Relaxed structures: Ca2SbCl

In Ca2SbCl, every Sb atom was replaced by P, As or Bi. Each began in the structure of Ca2SbCl, and the atoms and the lattice relaxed within its symmetry.

Ca2SbCl (P3m1), relaxed in LDA (CP2K):
{"group": "P3m1", "cell": {"a": 4.512, "c": 7.213}, "sites": [["Ca", "1a", 0, 0, 0.6494], ["Ca", "1c", "2/3", "1/3", 0.2233], ["Cl", "1a", 0, 0, 0.0238], ["Sb", "1b", "1/3", "2/3", 0.4522]]}

Ca2PCl (P3m1), relaxed in LDA (CP2K):
{"group": "P3m1", "cell": {"a": 4.176, "c": 7.14}, "sites": [["Ca", "1a", 0, 0, 0.6371], ["Ca", "1c", "2/3", "1/3", 0.2401], ["Cl", "1a", 0, 0, 0.0179], ["P", "1b", "1/3", "2/3", 0.4535]]}

Ca2AsCl (P3m1), relaxed in LDA (CP2K):
{"group": "P3m1", "cell": {"a": 4.267, "c": 7.151}, "sites": [["As", "1b", "1/3", "2/3", 0.4535], ["Ca", "1a", 0, 0, 0.6393], ["Ca", "1c", "2/3", "1/3", 0.2367], ["Cl", "1a", 0, 0, 0.0191]]}

Ca2BiCl (P3m1), relaxed in LDA (CP2K):
{"group": "P3m1", "cell": {"a": 4.58, "c": 7.223}, "sites": [["Bi", "1b", "1/3", "2/3", 0.4522], ["Ca", "1a", 0, 0, 0.6518], ["Ca", "1c", "2/3", "1/3", 0.2195], ["Cl", "1a", 0, 0, 0.0251]]}

Ca2BiCl (P3m1), held on the lattice of Ca2SbCl, relaxed in PBEsol (VASP):
{"group": "P3m1", "cell": {"a": 4.578, "c": 7.298}, "sites": [["Bi", "1b", "1/3", "2/3", 0.4522], ["Ca", "1a", 0, 0, 0.6533], ["Ca", "1c", "2/3", "1/3", 0.2201], ["Cl", "1a", 0, 0, 0.0229]]}

Ca2BiCl (P3m1), held on the lattice of Ca2SbCl, relaxed in LDA (CP2K):
{"group": "P3m1", "cell": {"a": 4.512, "c": 7.213}, "sites": [["Bi", "1b", "1/3", "2/3", 0.4519], ["Ca", "1a", 0, 0, 0.6536], ["Ca", "1c", "2/3", "1/3", 0.2179], ["Cl", "1a", 0, 0, 0.0253]]}
